Relaxed structures from a DFT study of Sn on Mo's site at the top of the slip by 1/2[1-11] on (110) in Mo (Im-3m)

They can include metastable forms and reference structures, such as a clean host or a free molecule. Learned potentials proposed many of the starting structures, and made any amorphous part.

A guest at one site (Mo119Sn), relaxed in r2SCAN with the slip held:
120
Lattice="7.2765 -5.1453 0 1.8191 10.2905 0 0.4548 -1.2863 22.4573" pbc="T T T"
Mo 5.457 -3.859 1.023
Mo 1.819 -1.285 1.022
Mo 4.549 -1.287 1.024
Mo 7.277 -1.286 1.021
Mo 0.909 1.287 1.025
Mo 3.638 1.286 1.023
Mo 6.367 1.286 1.026
Mo 2.728 3.86 1.022
Mo 5.458 3.859 1.018
Mo 8.187 3.859 1.022
Mo 1.819 6.432 1.017
Mo 4.548 6.431 1.027
Mo 7.279 -5.146 3.248
Mo 3.639 -2.57 3.248
Mo 5.457 -0.001 3.247
Mo 1.817 2.574 3.248
Mo 4.545 2.573 3.25
Mo 7.275 2.571 3.243
Mo 3.639 5.148 3.244
Mo 6.364 -2.572 3.252
Mo 2.732 -0.001 3.251
Mo 8.187 -0.002 3.251
Mo 6.37 5.144 3.251
Mo 2.727 7.719 3.252
Mo 5.456 -3.858 5.472
Mo 1.827 -1.29 5.474
Mo 4.548 -1.286 5.498
Mo 7.268 -1.283 5.474
Mo 0.91 1.287 5.467
Mo 3.639 1.285 5.471
Mo 6.364 1.289 5.473
Mo 2.728 3.86 5.471
Mo 5.457 3.859 5.478
Mo 8.186 3.858 5.471
Mo 1.819 6.431 5.472
Mo 4.551 6.429 5.474
Mo 7.265 -5.182 7.658
Mo 3.651 -2.584 7.692
Mo 6.376 -2.584 7.721
Mo 2.721 0.013 7.719
Mo 5.446 0.01 7.691
Mo 8.172 0.014 7.692
Mo 1.83 2.607 7.658
Mo 4.553 2.575 7.696
Mo 7.278 2.568 7.697
Mo 6.361 5.144 7.695
Mo 3.634 5.151 7.696
Mo 2.742 7.704 7.693
Mo 1.857 -1.409 9.914
Mo 4.549 -1.286 9.911
Mo 7.24 -1.164 9.915
Sn 0.911 1.287 9.945
Mo 6.386 1.321 9.921
Mo 8.2 3.845 9.919
Mo 2.712 3.873 9.92
Mo 5.456 3.861 9.916
Mo 1.819 6.431 9.948
Mo 4.527 6.399 9.923
Mo 5.4 -3.864 9.967
Mo 3.698 1.286 9.962
Mo 6.809 -3.816 12.372
Mo 3.182 -1.274 12.355
Mo 5.911 -1.294 12.355
Mo 2.283 1.25 12.372
Mo 5.008 1.298 12.374
Mo 7.718 1.263 12.362
Mo 1.388 3.888 12.379
Mo 4.098 3.852 12.351
Mo 6.821 3.859 12.354
Mo 5.908 6.418 12.373
Mo 3.199 6.452 12.361
Mo 2.25 8.976 12.377
Mo 5.002 -2.572 14.58
Mo 7.728 -2.573 14.581
Mo 1.366 0.001 14.584
Mo 4.093 0 14.578
Mo 6.822 -0.001 14.589
Mo 3.184 2.574 14.581
Mo 5.916 2.576 14.582
Mo 8.642 2.573 14.576
Mo 2.275 5.143 14.576
Mo 4.999 5.142 14.583
Mo 7.731 5.143 14.579
Mo 4.093 7.719 14.586
Mo 6.822 -3.857 16.8
Mo 3.186 -1.284 16.803
Mo 5.908 -1.288 16.801
Mo 2.273 1.286 16.798
Mo 5.001 1.288 16.803
Mo 7.731 1.282 16.801
Mo 1.368 3.858 16.8
Mo 4.094 3.861 16.803
Mo 6.824 3.857 16.803
Mo 3.183 6.435 16.802
Mo 5.913 6.429 16.801
Mo 2.271 9.006 16.799
Mo 5.003 -2.573 19.029
Mo 7.731 -2.573 19.027
Mo 1.365 0 19.029
Mo 4.092 0 19.028
Mo 6.823 0 19.027
Mo 3.184 2.574 19.031
Mo 5.912 2.573 19.027
Mo 8.641 2.572 19.03
Mo 2.274 5.146 19.029
Mo 5.003 5.146 19.029
Mo 7.73 5.146 19.028
Mo 4.091 7.718 19.025
Mo 6.822 -3.858 21.254
Mo 3.183 -1.287 21.255
Mo 5.912 -1.286 21.253
Mo 2.274 1.286 21.253
Mo 5.004 1.285 21.255
Mo 7.73 1.288 21.252
Mo 1.364 3.859 21.254
Mo 4.092 3.858 21.252
Mo 6.821 3.859 21.255
Mo 3.186 6.431 21.256
Mo 5.911 6.432 21.253
Mo 2.274 9.005 21.251

A guest at one site (Mo119Sn), relaxed in r2SCAN with the slip held:
120
Lattice="7.2765 -5.1453 0 1.8191 10.2905 0 0.4548 -1.2863 22.4573" pbc="T T T"
Mo 5.455 -3.858 1.023
Mo 1.823 -1.287 1.021
Mo 4.546 -1.29 1.018
Mo 7.279 -1.289 1.021
Mo 0.909 1.286 1.022
Mo 3.635 1.287 1.022
Mo 6.365 1.283 1.015
Mo 2.73 3.862 1.014
Mo 5.461 3.857 1.021
Mo 8.186 3.859 1.021
Mo 1.817 6.435 1.023
Mo 4.548 6.434 1.018
Mo 7.277 -5.146 3.234
Mo 6.362 -2.57 3.241
Mo 2.733 -0.004 3.239
Mo 5.459 0.001 3.245
Mo 8.185 -0.001 3.248
Mo 1.82 2.574 3.247
Mo 4.547 2.573 3.248
Mo 7.275 2.573 3.246
Mo 3.638 5.145 3.245
Mo 6.363 5.148 3.24
Mo 2.733 7.714 3.241
Mo 3.638 -2.572 3.265
Mo 0.933 1.316 5.42
Mo 8.164 3.829 5.422
Mo 5.466 -3.865 5.491
Mo 1.811 -1.281 5.492
Mo 4.546 -1.286 5.468
Mo 7.27 -1.273 5.471
Mo 3.653 1.284 5.472
Mo 6.361 1.279 5.475
Mo 2.734 3.866 5.475
Mo 5.442 3.862 5.472
Mo 1.825 6.417 5.47
Mo 4.548 6.432 5.469
Sn 7.278 -5.145 7.725
Mo 3.638 -2.574 7.703
Mo 6.337 -2.502 7.706
Mo 2.797 0.001 7.707
Mo 5.469 0.014 7.703
Mo 8.186 0 7.704
Mo 1.809 2.57 7.697
Mo 4.548 2.573 7.7
Mo 7.287 2.575 7.695
Mo 3.626 5.131 7.705
Mo 6.301 5.145 7.705
Mo 2.757 7.648 7.707
Mo 5.458 -3.886 9.906
Mo 1.816 -1.264 9.907
Mo 7.267 -1.267 9.929
Mo 3.659 1.278 9.925
Mo 6.352 1.289 9.924
Mo 2.746 3.859 9.928
Mo 5.436 3.862 9.928
Mo 1.826 6.412 9.928
Mo 4.539 -1.301 9.954
Mo 0.924 1.359 10.01
Mo 8.175 3.796 10.013
Mo 4.557 6.443 9.954
Mo 7.735 1.292 12.347
Mo 1.36 3.85 12.346
Mo 6.818 -3.868 12.376
Mo 3.164 -1.297 12.352
Mo 5.915 -1.274 12.365
Mo 2.277 1.296 12.378
Mo 4.997 1.276 12.354
Mo 6.819 3.847 12.377
Mo 4.1 3.87 12.359
Mo 3.181 6.422 12.362
Mo 5.934 6.447 12.353
Mo 2.274 9.011 12.383
Mo 5 -2.572 14.578
Mo 7.731 -2.572 14.581
Mo 1.368 -0.003 14.582
Mo 4.095 0 14.583
Mo 6.825 0 14.577
Mo 3.184 2.572 14.579
Mo 5.913 2.572 14.581
Mo 8.644 2.573 14.581
Mo 2.271 5.145 14.578
Mo 4.999 5.145 14.581
Mo 7.727 5.151 14.586
Mo 4.096 7.715 14.581
Mo 6.821 -3.86 16.799
Mo 3.183 -1.287 16.798
Mo 5.913 -1.285 16.8
Mo 2.275 1.288 16.802
Mo 5.002 1.285 16.798
Mo 7.731 1.286 16.801
Mo 1.365 3.858 16.798
Mo 4.095 3.859 16.8
Mo 6.82 3.857 16.797
Mo 3.182 6.431 16.798
Mo 5.912 6.434 16.801
Mo 2.275 9.005 16.801
Mo 5.002 -2.572 19.025
Mo 7.731 -2.57 19.028
Mo 1.364 -0.002 19.026
Mo 4.095 0.001 19.027
Mo 6.823 0 19.024
Mo 3.182 2.571 19.025
Mo 5.912 2.574 19.029
Mo 8.639 2.572 19.026
Mo 2.276 5.144 19.028
Mo 5.002 5.144 19.024
Mo 7.732 5.147 19.027
Mo 4.093 7.718 19.028
Mo 2.275 1.287 21.25
Mo 5.003 1.285 21.245
Mo 1.363 3.858 21.244
Mo 3.183 6.431 21.25
Mo 6.821 -3.861 21.251
Mo 3.183 -1.287 21.252
Mo 5.913 -1.286 21.255
Mo 7.733 1.287 21.25
Mo 4.094 3.86 21.255
Mo 6.821 3.858 21.251
Mo 5.913 6.433 21.252
Mo 2.274 9.006 21.252

A guest at one site (Mo119Sn), relaxed in r2SCAN with the slip held:
120
Lattice="7.2765 -5.1453 0 1.8191 10.2905 0 0.4548 -1.2863 22.4573" pbc="T T T"
Mo 5.452 -3.856 1.011
Mo 1.825 -1.289 1.012
Mo 4.547 -1.286 1.038
Mo 7.27 -1.284 1.012
Mo 0.911 1.286 1.005
Mo 3.644 1.283 1.011
Mo 6.369 1.287 1.018
Mo 2.729 3.859 1.017
Mo 5.457 3.859 1.019
Mo 8.186 3.859 1.018
Mo 1.818 6.432 1.021
Mo 4.547 6.431 1.019
Mo 7.251 -5.178 3.188
Mo 3.637 -2.572 3.238
Mo 5.459 -0.001 3.238
Mo 8.181 0.014 3.247
Mo 1.843 2.606 3.19
Mo 4.563 2.571 3.244
Mo 7.268 2.565 3.249
Mo 6.352 5.146 3.245
Mo 3.646 5.154 3.249
Mo 2.734 7.705 3.246
Mo 6.38 -2.58 3.259
Mo 2.718 0.006 3.259
Mo 5.384 -3.856 5.482
Mo 1.846 -1.351 5.483
Mo 4.549 -1.287 5.484
Mo 7.25 -1.221 5.486
Sn 0.91 1.286 5.483
Mo 3.711 1.283 5.481
Mo 6.377 1.3 5.481
Mo 2.725 3.852 5.482
Mo 5.456 3.859 5.485
Mo 8.191 3.865 5.483
Mo 1.819 6.432 5.48
Mo 4.537 6.418 5.481
Mo 3.635 -2.571 7.72
Mo 6.381 -2.588 7.7
Mo 2.716 0.014 7.7
Mo 5.46 0 7.72
Mo 8.179 0.012 7.711
Mo 4.567 2.57 7.713
Mo 7.272 2.565 7.707
Mo 6.348 5.149 7.712
Mo 3.641 5.153 7.708
Mo 2.736 7.705 7.712
Mo 7.253 -5.173 7.777
Mo 1.843 2.6 7.778
Mo 1.825 -1.284 9.941
Mo 4.549 -1.288 9.898
Mo 7.27 -1.287 9.942
Mo 6.369 1.28 9.934
Mo 2.735 3.861 9.923
Mo 5.456 3.861 9.922
Mo 8.178 3.86 9.921
Mo 1.818 6.434 9.928
Mo 4.546 6.437 9.935
Mo 5.447 -3.848 9.953
Mo 0.91 1.283 9.965
Mo 3.652 1.273 9.953
Mo 6.818 -3.858 12.374
Mo 3.191 -1.281 12.358
Mo 5.9 -1.291 12.356
Mo 2.276 1.292 12.369
Mo 5.006 1.296 12.372
Mo 7.73 1.281 12.358
Mo 1.36 3.861 12.351
Mo 4.094 3.851 12.35
Mo 6.826 3.863 12.351
Mo 3.184 6.433 12.359
Mo 5.908 6.422 12.371
Mo 2.279 9.003 12.351
Mo 5.002 -2.57 14.579
Mo 7.731 -2.573 14.576
Mo 1.365 0 14.579
Mo 4.092 -0.001 14.577
Mo 6.823 -0.003 14.578
Mo 3.182 2.576 14.582
Mo 5.913 2.572 14.576
Mo 8.639 2.573 14.577
Mo 2.275 5.144 14.574
Mo 5.004 5.146 14.578
Mo 7.733 5.143 14.577
Mo 4.091 7.721 14.574
Mo 6.821 -3.859 16.797
Mo 3.183 -1.286 16.797
Mo 5.912 -1.286 16.795
Mo 2.273 1.286 16.797
Mo 5.005 1.287 16.798
Mo 7.733 1.287 16.793
Mo 1.363 3.861 16.799
Mo 4.092 3.857 16.793
Mo 6.821 3.86 16.799
Mo 3.185 6.431 16.798
Mo 5.911 6.431 16.794
Mo 2.274 9.004 16.795
Mo 5.003 -2.573 19.026
Mo 7.732 -2.572 19.024
Mo 1.364 0 19.025
Mo 4.093 -0.001 19.024
Mo 6.822 0 19.028
Mo 3.184 2.572 19.023
Mo 5.912 2.573 19.017
Mo 8.641 2.573 19.024
Mo 2.274 5.146 19.017
Mo 5.002 5.146 19.028
Mo 7.731 5.145 19.023
Mo 4.092 7.718 19.023
Mo 5.911 -1.29 21.246
Mo 2.274 1.287 21.25
Mo 7.729 1.283 21.242
Mo 4.094 3.862 21.243
Mo 5.913 6.435 21.246
Mo 2.273 9.003 21.249
Mo 6.82 -3.858 21.251
Mo 3.186 -1.287 21.25
Mo 5 1.287 21.251
Mo 1.366 3.857 21.251
Mo 6.825 3.858 21.25
Mo 3.182 6.434 21.252

A guest at one site (Mo119Sn), relaxed in r2SCAN with the slip held:
120
Lattice="7.2765 -5.1453 0 1.8191 10.2905 0 0.4548 -1.2863 22.4573" pbc="T T T"
Mo 5.468 -3.867 1.032
Mo 1.809 -1.279 1.032
Mo 4.548 -1.287 1.01
Mo 7.271 -1.273 1.019
Mo 0.933 1.32 0.961
Mo 3.652 1.286 1.017
Mo 6.359 1.278 1.02
Mo 8.164 3.826 0.962
Mo 2.736 3.868 1.02
Mo 5.443 3.859 1.017
Mo 1.825 6.417 1.018
Mo 4.547 6.433 1.01
Mo 6.294 5.149 3.25
Sn 7.276 -5.145 3.257
Mo 3.638 -2.573 3.254
Mo 6.341 -2.508 3.254
Mo 2.801 -0.003 3.251
Mo 5.467 0.014 3.254
Mo 8.186 0 3.252
Mo 1.816 2.566 3.254
Mo 4.548 2.573 3.254
Mo 7.28 2.579 3.254
Mo 3.628 5.13 3.255
Mo 2.756 7.653 3.254
Mo 5.469 -3.866 5.478
Mo 1.808 -1.279 5.477
Mo 4.55 -1.288 5.498
Mo 7.27 -1.273 5.49
Mo 0.936 1.32 5.547
Mo 3.652 1.285 5.492
Mo 6.361 1.277 5.488
Mo 8.16 3.826 5.546
Mo 2.735 3.869 5.488
Mo 5.443 3.86 5.492
Mo 1.825 6.418 5.49
Mo 4.546 6.432 5.498
Mo 7.277 -5.145 7.726
Mo 3.639 -2.572 7.692
Mo 6.363 -2.57 7.72
Mo 2.736 -0.004 7.721
Mo 5.456 0 7.711
Mo 8.186 0.001 7.711
Mo 1.821 2.575 7.712
Mo 4.548 2.573 7.712
Mo 7.275 2.569 7.712
Mo 3.638 5.145 7.71
Mo 6.36 5.15 7.72
Mo 2.733 7.714 7.719
Mo 5.454 -3.857 9.926
Mo 1.822 -1.291 9.925
Mo 4.55 -1.292 9.936
Mo 7.279 -1.286 9.926
Mo 0.908 1.289 9.928
Mo 3.632 1.29 9.928
Mo 6.365 1.288 9.944
Mo 2.731 3.862 9.941
Mo 5.463 3.855 9.925
Mo 8.188 3.854 9.927
Mo 1.817 6.433 9.927
Mo 4.547 6.435 9.936
Mo 6.824 -3.86 12.354
Mo 3.18 -1.288 12.354
Mo 5.914 -1.283 12.356
Mo 2.279 1.284 12.359
Mo 5.005 1.278 12.359
Mo 7.733 1.288 12.367
Mo 1.364 3.854 12.361
Mo 4.092 3.864 12.361
Mo 6.817 3.861 12.352
Mo 3.181 6.429 12.353
Mo 5.913 6.437 12.356
Mo 2.272 9.008 12.356
Mo 5.003 -2.573 14.572
Mo 7.732 -2.572 14.577
Mo 1.364 -0.002 14.573
Mo 4.094 -0.001 14.577
Mo 6.823 0 14.573
Mo 3.184 2.571 14.573
Mo 5.91 2.575 14.579
Mo 8.639 2.573 14.572
Mo 2.275 5.145 14.579
Mo 5.003 5.145 14.572
Mo 7.731 5.147 14.574
Mo 4.092 7.717 14.574
Mo 6.821 -3.86 16.793
Mo 3.183 -1.287 16.793
Mo 5.913 -1.286 16.799
Mo 2.274 1.287 16.793
Mo 5.003 1.284 16.787
Mo 7.732 1.287 16.794
Mo 1.365 3.857 16.787
Mo 4.093 3.86 16.799
Mo 6.821 3.858 16.792
Mo 3.182 6.432 16.792
Mo 5.912 6.433 16.795
Mo 2.274 9.005 16.794
Mo 5.001 -2.576 19.018
Mo 7.733 -2.575 19.024
Mo 1.364 0 19.022
Mo 4.09 0.001 19.024
Mo 6.819 -0.003 19.015
Mo 3.185 2.575 19.015
Mo 5.915 2.572 19.024
Mo 8.64 2.572 19.022
Mo 2.273 5.149 19.025
Mo 5.003 5.147 19.018
Mo 7.729 5.146 19.023
Mo 4.097 7.717 19.023
Mo 6.816 -3.856 21.241
Mo 3.189 -1.29 21.239
Mo 5.913 -1.285 21.249
Mo 2.275 1.288 21.247
Mo 5.002 1.286 21.248
Mo 7.731 1.285 21.246
Mo 1.364 3.859 21.248
Mo 4.092 3.859 21.248
Mo 6.816 3.863 21.24
Mo 3.188 6.428 21.24
Mo 2.274 9.004 21.233
Mo 5.912 6.431 21.266

A guest at one site (Mo119Sn), relaxed in r2SCAN with the slip held:
120
Lattice="7.2765 -5.1453 0 1.8191 10.2905 0 0.4548 -1.2863 22.4573" pbc="T T T"
Mo 4.548 -1.286 1.026
Mo 7.249 -1.219 1.027
Sn 0.91 1.288 1.023
Mo 3.71 1.284 1.024
Mo 6.376 1.3 1.025
Mo 2.725 3.853 1.026
Mo 5.456 3.859 1.026
Mo 8.191 3.863 1.026
Mo 1.819 6.431 1.024
Mo 4.539 6.418 1.026
Mo 7.205 6.433 1.025
Mo 3.664 8.939 1.025
Mo 6.379 -2.579 3.247
Mo 2.716 0.007 3.247
Mo 7.251 -5.178 3.316
Mo 3.638 -2.572 3.268
Mo 5.457 -0.001 3.268
Mo 8.18 0.014 3.261
Mo 1.844 2.606 3.315
Mo 4.562 2.572 3.262
Mo 7.271 2.563 3.258
Mo 6.353 5.146 3.262
Mo 3.645 5.154 3.258
Mo 2.735 7.704 3.26
Mo 5.453 -3.855 5.497
Mo 1.823 -1.289 5.496
Mo 4.548 -1.286 5.472
Mo 7.273 -1.282 5.497
Mo 0.909 1.286 5.504
Mo 3.643 1.283 5.497
Mo 6.367 1.288 5.49
Mo 2.728 3.86 5.491
Mo 5.458 3.859 5.489
Mo 8.187 3.857 5.49
Mo 1.819 6.432 5.49
Mo 4.548 6.429 5.489
Mo 7.277 -5.146 7.709
Mo 3.639 -2.569 7.712
Mo 6.365 -2.572 7.709
Mo 2.73 -0.001 7.708
Mo 5.456 -0.002 7.713
Mo 8.187 -0.004 7.707
Mo 1.819 2.574 7.711
Mo 4.543 2.575 7.706
Mo 7.274 2.57 7.718
Mo 3.641 5.148 7.72
Mo 6.372 5.143 7.707
Mo 2.727 7.718 7.707
Mo 5.459 -3.857 9.924
Mo 1.82 -1.287 9.928
Mo 4.547 -1.287 9.924
Mo 7.278 -1.28 9.929
Mo 0.907 1.283 9.926
Mo 3.639 1.288 9.929
Mo 6.364 1.29 9.918
Mo 2.726 3.854 9.932
Mo 5.46 3.862 9.941
Mo 8.186 3.857 9.931
Mo 1.819 6.435 9.94
Mo 4.55 6.425 9.92
Mo 5.91 6.429 12.347
Mo 6.822 -3.859 12.353
Mo 3.184 -1.286 12.354
Mo 5.912 -1.289 12.351
Mo 2.274 1.289 12.353
Mo 5.005 1.287 12.353
Mo 7.733 1.282 12.352
Mo 1.363 3.859 12.362
Mo 4.091 3.859 12.355
Mo 6.822 3.859 12.364
Mo 3.183 6.434 12.361
Mo 2.273 9.006 12.354
Mo 5.003 -2.573 14.573
Mo 7.731 -2.573 14.572
Mo 1.364 0 14.573
Mo 4.093 0 14.57
Mo 6.82 0.001 14.576
Mo 3.183 2.572 14.572
Mo 5.912 2.572 14.565
Mo 8.642 2.572 14.574
Mo 2.275 5.146 14.566
Mo 5.003 5.145 14.578
Mo 7.731 5.145 14.571
Mo 4.094 7.718 14.57
Mo 6.819 -3.858 16.793
Mo 3.187 -1.287 16.793
Mo 5.91 -1.288 16.788
Mo 2.274 1.286 16.791
Mo 5 1.287 16.794
Mo 7.73 1.283 16.784
Mo 1.365 3.856 16.794
Mo 4.094 3.862 16.785
Mo 6.824 3.858 16.794
Mo 3.183 6.434 16.795
Mo 5.913 6.434 16.788
Mo 2.274 9.004 16.792
Mo 5.003 -2.573 19.037
Mo 7.726 -2.568 19.013
Mo 1.365 0 19.006
Mo 4.098 -0.004 19.012
Mo 6.823 0.002 19.021
Mo 3.182 2.573 19.017
Mo 5.912 2.572 19.02
Mo 8.642 2.572 19.019
Mo 2.273 5.145 19.022
Mo 5.002 5.143 19.021
Mo 7.726 5.15 19.013
Mo 4.097 7.714 19.013
Mo 5.912 -1.286 21.238
Mo 2.298 1.321 21.19
Mo 5.016 1.287 21.245
Mo 1.36 3.873 21.247
Mo 4.1 3.868 21.249
Mo 6.808 3.859 21.246
Mo 3.19 6.418 21.246
Mo 5.911 6.432 21.239
Mo 2.248 8.969 21.19
Mo 6.833 -3.866 21.26
Mo 3.174 -1.28 21.258
Mo 7.723 1.277 21.25
